Relaxed structures from a DFT study of the Al-terminated θ-CuAl2(110) / CsCl-type RhAl(110) junction

They can include metastable forms and reference structures, such as a clean host or a free molecule. Learned potentials proposed many of the starting structures, and made any amorphous part.

The stack (92 Al, 31 Cu and 40 Rh atoms), relaxed in r2SCAN under constraints:
163
Lattice="8.456 0 0 -4.228 11.9565 0 0 0 35" pbc="T T F"
Al 7.11 0 6.5
Al 2.882 2.391 6.5
Al -1.346 4.783 6.5
Al 2.882 7.174 6.5
Al -1.346 9.565 6.5
Cu 0.768 1.196 7.277
Cu 4.996 1.196 7.277
Cu 0.768 3.587 7.277
Cu 4.996 3.587 7.277
Cu 0.768 5.978 7.277
Cu 4.996 5.978 7.277
Cu 0.768 8.37 7.277
Cu 4.996 8.37 7.277
Cu -3.46 10.761 7.277
Cu 0.768 10.761 7.277
Al 2.882 0 8.055
Al 7.11 2.391 8.055
Al 2.882 4.783 8.055
Al -1.346 7.174 8.055
Al 2.882 9.565 8.055
Al 0.002 0 9.405
Al 5.761 0 9.405
Al 1.533 2.391 9.405
Al 4.23 2.391 9.405
Al 0.002 4.783 9.405
Al 5.761 4.783 9.405
Al 1.533 7.174 9.405
Al 4.23 7.174 9.405
Al -2.695 9.565 9.405
Al 0.002 9.565 9.405
Al 2.882 0 10.756
Al 7.11 2.391 10.756
Al 2.882 4.783 10.756
Al -1.346 7.174 10.756
Al 2.882 9.565 10.756
Cu 0.782 1.188 11.545
Cu 4.977 1.187 11.512
Cu 0.779 3.584 11.536
Cu 4.979 3.596 11.504
Cu 0.746 5.977 11.497
Cu 5.022 5.993 11.491
Cu 0.728 8.378 11.547
Cu 0.747 10.745 11.531
Cu -3.427 10.752 11.548
Cu 5.038 8.394 11.562
Al 2.878 7.169 12.082
Al 2.89 11.943 12.245
Al -1.341 4.784 12.263
Al 2.876 2.392 12.355
Al -1.343 9.564 12.631
Al 5.784 2.405 13.569
Al 4.206 4.859 13.594
Al -0.015 11.904 13.638
Al 0.037 2.403 13.703
Al 1.481 4.828 13.681
Al 0.05 7.225 13.704
Al 5.768 7.199 13.682
Al 1.579 9.555 13.681
Al -2.721 11.948 13.737
Al 4.324 9.543 13.798
Al 2.901 7.175 14.713
Al -1.296 5.024 14.905
Al 2.951 11.808 14.895
Al 2.882 2.363 15.101
Cu 5.039 3.71 15.54
Cu 5.068 1.117 15.552
Al -1.332 9.394 15.659
Cu 0.742 1.2 15.829
Cu 0.734 3.652 15.803
Cu 0.863 6.138 15.822
Cu 4.941 6.149 15.799
Cu 0.792 10.666 15.809
Cu -3.409 10.733 15.947
Al 2.983 0.153 16.873
Cu 5.016 8.43 16.933
Cu 0.726 8.424 16.963
Al 2.885 4.172 17.117
Al -1.355 6.862 17.083
Al 2.865 9.983 17.096
Al 6.972 0.958 17.23
Al 6.96 3.939 17.23
Al 2.872 6.918 17.245
Cu 4.754 2.424 17.47
Al -3.458 9.989 19.042
Al 0.67 9.999 19.043
Al 0.748 0.978 19.1
Al 0.721 3.957 19.136
Al 0.703 6.936 19.124
Al 4.975 6.934 19.127
Rh 7.033 2.448 19.244
Rh 2.819 2.523 19.246
Rh -1.39 8.431 19.162
Rh 2.832 8.473 19.179
Al 4.912 0.878 19.275
Al 4.927 4.039 19.274
Rh -1.382 5.434 19.255
Rh 2.819 5.489 19.278
Rh 2.85 11.428 19.263
Rh -1.417 11.474 19.283
Al 2.821 0.989 21.306
Al 7.063 0.964 21.33
Rh 0.703 2.468 21.309
Al -1.393 3.967 21.331
Al 2.825 3.951 21.318
Rh 0.718 5.469 21.326
Rh 4.948 5.479 21.35
Al -1.392 6.984 21.275
Al 2.83 6.979 21.311
Rh 0.724 8.463 21.285
Rh 4.943 8.459 21.282
Al -1.401 9.931 21.274
Al 2.836 9.942 21.304
Rh -3.514 11.434 21.329
Rh 4.954 2.467 21.365
Rh 0.719 11.419 21.356
Al 0.719 0.973 23.408
Al 4.943 0.971 23.425
Rh 2.823 2.472 23.418
Rh 7.067 2.471 23.424
Al 0.717 3.969 23.409
Al 4.946 3.972 23.426
Rh -1.394 5.472 23.413
Rh 2.831 5.467 23.414
Al 0.717 6.963 23.401
Al 4.948 6.972 23.412
Rh -1.396 8.453 23.398
Rh 2.833 8.453 23.407
Al -3.507 9.946 23.402
Al 0.715 9.935 23.417
Rh -1.398 11.435 23.411
Rh 2.833 11.433 23.424
Al 2.832 0.979 25.505
Al 7.06 0.979 25.505
Rh 0.718 2.473 25.505
Rh 4.946 2.473 25.505
Al -1.396 3.968 25.505
Al 2.832 3.968 25.505
Rh 0.718 5.462 25.505
Rh 4.946 5.462 25.505
Al -1.396 6.957 25.505
Al 2.832 6.957 25.505
Rh 0.718 8.452 25.505
Rh 4.946 8.452 25.505
Al -1.396 9.946 25.505
Al 2.832 9.946 25.505
Rh -3.51 11.441 25.505
Rh 0.718 11.441 25.505
Al 0.718 0.979 27.606
Al 4.946 0.979 27.606
Rh 2.832 2.473 27.606
Rh 7.06 2.473 27.606
Al 0.718 3.968 27.606
Al 4.946 3.968 27.606
Rh -1.396 5.462 27.606
Rh 2.832 5.462 27.606
Al 0.718 6.957 27.606
Al 4.946 6.957 27.606
Rh -1.396 8.452 27.606
Rh 2.832 8.452 27.606
Al -3.51 9.946 27.606
Al 0.718 9.946 27.606
Rh -1.396 11.441 27.606
Rh 2.832 11.441 27.606

One of the parted halves (50 Al and 30 Cu atoms), relaxed in r2SCAN with the first 35 atoms held:
80
Lattice="8.456 0 0 -4.228 11.9565 0 0 0 35" pbc="T T F"
Al 7.11 0 6.5
Al 2.882 2.391 6.5
Al -1.346 4.783 6.5
Al 2.882 7.174 6.5
Al -1.346 9.565 6.5
Cu 0.768 1.196 7.277
Cu 4.996 1.196 7.277
Cu 0.768 3.587 7.277
Cu 4.996 3.587 7.277
Cu 0.768 5.978 7.277
Cu 4.996 5.978 7.277
Cu 0.768 8.37 7.277
Cu 4.996 8.37 7.277
Cu -3.46 10.761 7.277
Cu 0.768 10.761 7.277
Al 2.882 0 8.055
Al 7.11 2.391 8.055
Al 2.882 4.783 8.055
Al -1.346 7.174 8.055
Al 2.882 9.565 8.055
Al 0.002 0 9.405
Al 5.761 0 9.405
Al 1.533 2.391 9.405
Al 4.23 2.391 9.405
Al 0.002 4.783 9.405
Al 5.761 4.783 9.405
Al 1.533 7.174 9.405
Al 4.23 7.174 9.405
Al -2.695 9.565 9.405
Al 0.002 9.565 9.405
Al 2.882 0 10.756
Al 7.11 2.391 10.756
Al 2.882 4.783 10.756
Al -1.346 7.174 10.756
Al 2.882 9.565 10.756
Cu 0.768 1.196 11.514
Cu 4.996 1.196 11.512
Cu 0.768 3.587 11.512
Cu 4.996 3.587 11.514
Cu 0.768 5.978 11.514
Cu 4.996 5.978 11.512
Cu 0.768 8.369 11.512
Cu 4.996 8.369 11.514
Cu -3.46 10.761 11.512
Cu 0.768 10.761 11.514
Al 7.11 0 12.312
Al 2.882 2.392 12.312
Al -1.346 4.782 12.312
Al 2.882 7.174 12.312
Al -1.346 9.565 12.311
Al 1.516 0.002 13.62
Al 0.022 2.39 13.62
Al 5.743 2.394 13.62
Al 1.515 4.784 13.62
Al 4.25 4.781 13.62
Al 0.022 7.172 13.62
Al 5.743 7.176 13.62
Al 1.515 9.567 13.62
Al 4.25 9.564 13.62
Al 0.022 11.955 13.62
Al 7.111 0.001 15.039
Al 2.883 2.392 15.038
Al -1.344 4.782 15.038
Al 2.884 7.174 15.038
Al -1.344 9.565 15.037
Cu 0.769 1.196 15.731
Cu 4.998 1.196 15.733
Cu 0.77 3.587 15.733
Cu 4.998 3.587 15.731
Cu 0.77 5.978 15.731
Cu 4.998 5.978 15.732
Cu 0.77 8.37 15.732
Cu 4.998 8.37 15.731
Cu -3.459 10.761 15.732
Cu 0.77 10.761 15.731
Al 2.883 0 16.221
Al 7.111 2.392 16.225
Al 2.884 4.783 16.224
Al -1.344 7.174 16.222
Al 2.884 9.566 16.223

One of the parted halves (40 Al and 40 Rh atoms), relaxed in r2SCAN with the first 32 atoms held:
80
Lattice="8.456 0 0 -4.228 11.9565 0 0 0 35" pbc="T T F"
Rh 3.951 0.277 24.487
Rh 8.179 0.277 24.487
Al 1.837 1.771 24.487
Al 6.065 1.771 24.487
Rh -0.277 3.266 24.487
Rh 3.951 3.266 24.487
Al 1.837 4.76 24.487
Al 6.065 4.76 24.487
Rh -0.277 6.255 24.487
Rh 3.951 6.255 24.487
Al -2.391 7.75 24.487
Al 1.837 7.75 24.487
Rh -0.277 9.244 24.487
Rh 3.951 9.244 24.487
Al -2.391 10.739 24.487
Al 1.837 10.739 24.487
Rh 1.837 0.277 26.587
Rh 6.065 0.277 26.587
Al -0.277 1.771 26.587
Al 3.951 1.771 26.587
Rh 1.837 3.266 26.587
Rh 6.065 3.266 26.587
Al -0.277 4.76 26.587
Al 3.951 4.76 26.587
Rh 1.837 6.255 26.587
Rh 6.065 6.255 26.587
Al -0.277 7.75 26.587
Al 3.951 7.75 26.587
Rh -2.391 9.244 26.587
Rh 1.837 9.244 26.587
Al -0.277 10.739 26.587
Al 3.951 10.739 26.587
Al -0.276 1.771 18.124
Al 3.952 1.771 18.124
Al -0.276 4.761 18.124
Al 3.952 4.76 18.124
Al -0.277 7.749 18.124
Al 3.952 7.749 18.124
Al -0.276 10.738 18.124
Al 3.952 10.738 18.124
Rh 1.838 0.277 18.285
Rh 6.066 0.276 18.285
Rh 1.838 3.266 18.285
Rh 6.066 3.266 18.285
Rh 1.838 6.255 18.284
Rh 6.066 6.255 18.284
Rh -2.39 9.244 18.285
Rh 1.838 9.244 18.285
Rh 3.952 0.277 20.333
Rh 8.18 0.277 20.333
Al 1.838 1.771 20.267
Al 6.066 1.771 20.267
Rh -0.276 3.266 20.333
Rh 3.952 3.266 20.333
Al 1.838 4.761 20.267
Al 6.066 4.761 20.267
Rh -0.276 6.255 20.333
Rh 3.952 6.255 20.333
Al -2.39 7.749 20.267
Al 1.838 7.749 20.267
Rh -0.276 9.244 20.333
Rh 3.951 9.244 20.333
Al -2.39 10.738 20.267
Al 1.838 10.738 20.267
Rh 1.838 0.277 22.398
Rh 6.065 0.277 22.398
Al -0.276 1.771 22.391
Al 3.952 1.771 22.391
Rh 1.837 3.266 22.399
Rh 6.066 3.266 22.398
Al -0.276 4.76 22.391
Al 3.952 4.76 22.391
Rh 1.837 6.255 22.399
Rh 6.066 6.255 22.399
Al -0.276 7.749 22.391
Al 3.952 7.749 22.391
Rh -2.391 9.244 22.398
Rh 1.838 9.244 22.399
Al -0.276 10.738 22.391
Al 3.952 10.738 22.391
